Relaxed point defects in Ta6Al7 (R-3m)

Each is one defect in a periodic cell, named by the atoms that it adds and removes. Nearby atoms may have rearranged, and its site needn't be the most stable one. Unless it was free, the lattice is the bulk crystal's, which may come from another functional.

One interstitial F atom (Al35FTa30), relaxed in r2SCAN with the lattice free:
66
Lattice="-0.0031 2.9737 -9.2432 -0.0043 -11.8682 9.2517 -12.8328 -1.5107 18.4746" pbc="T T T"
Al -0.006 1.496 -7.124
Ta -2.606 1.512 -3.368
Ta -0.013 -2.98 -3.345
Al -1.286 -0.74 -2.391
F -1.49 -0.282 -0.457
Ta -0.024 -5.932 0.512
Ta -2.826 -1.67 0.559
Al -2.576 -5.959 2.148
Al -1.295 -3.687 2.129
Al -5.171 -1.517 2.148
Al -6.451 0.742 2.134
Al -1.268 -8.104 2.212
Al -3.91 -3.728 2.177
Ta -0.009 -5.883 3.342
Ta -2.583 -1.495 3.294
Ta -0.014 -8.89 4.616
Ta -2.591 -7.401 4.627
Ta -2.603 -4.467 4.559
Ta -5.184 -2.969 4.623
Ta -5.157 0.009 4.561
Ta -5.165 -5.926 5.867
Ta -7.722 -1.49 5.871
Al -3.906 -8.146 7.041
Al -6.459 -3.72 7.046
Al -3.87 -3.708 7.007
Al -5.166 -1.46 7.04
Al -9.017 0.728 7.037
Al -1.295 -8.17 7.069
Al -2.577 -5.901 7.062
Ta -2.772 -10.225 8.688
Ta -5.186 -5.949 8.723
Ta -7.725 -1.503 8.694
Al -2.611 -7.432 9.224
Al -5.174 -2.981 9.208
Ta -5.188 -8.911 9.721
Ta -7.743 -4.46 9.735
Ta -10.283 -0.029 9.731
Al -3.837 -11.138 11.376
Al -7.726 -8.933 11.384
Al -9.015 -6.676 11.396
Al -6.431 -6.687 11.393
Al -10.28 -4.478 11.39
Al -11.583 -2.225 11.361
Al -8.979 -2.237 11.376
Ta -5.154 -8.93 12.561
Ta -7.708 -4.46 12.563
Ta -7.712 -7.44 13.826
Ta -10.276 -2.977 13.805
Ta -12.831 -1.481 13.782
Ta -7.718 -10.4 13.853
Ta -10.261 -5.933 13.876
Ta -10.256 -8.895 15.1
Al -11.545 -2.251 16.248
Al -6.431 -11.138 16.283
Al -7.716 -8.894 16.295
Al -11.576 -6.7 16.3
Al -8.979 -6.693 16.289
Al -10.275 -4.447 16.3
Ta -10.215 -8.904 17.935
Ta -12.799 -4.59 17.937
Al -7.727 -10.405 18.461
Al -12.543 -10.28 18.495
Al -10.271 -5.967 18.457
Al -11.54 -9.631 20.723
Ta -10.279 -11.892 21.8
Al -12.821 -11.858 25.486
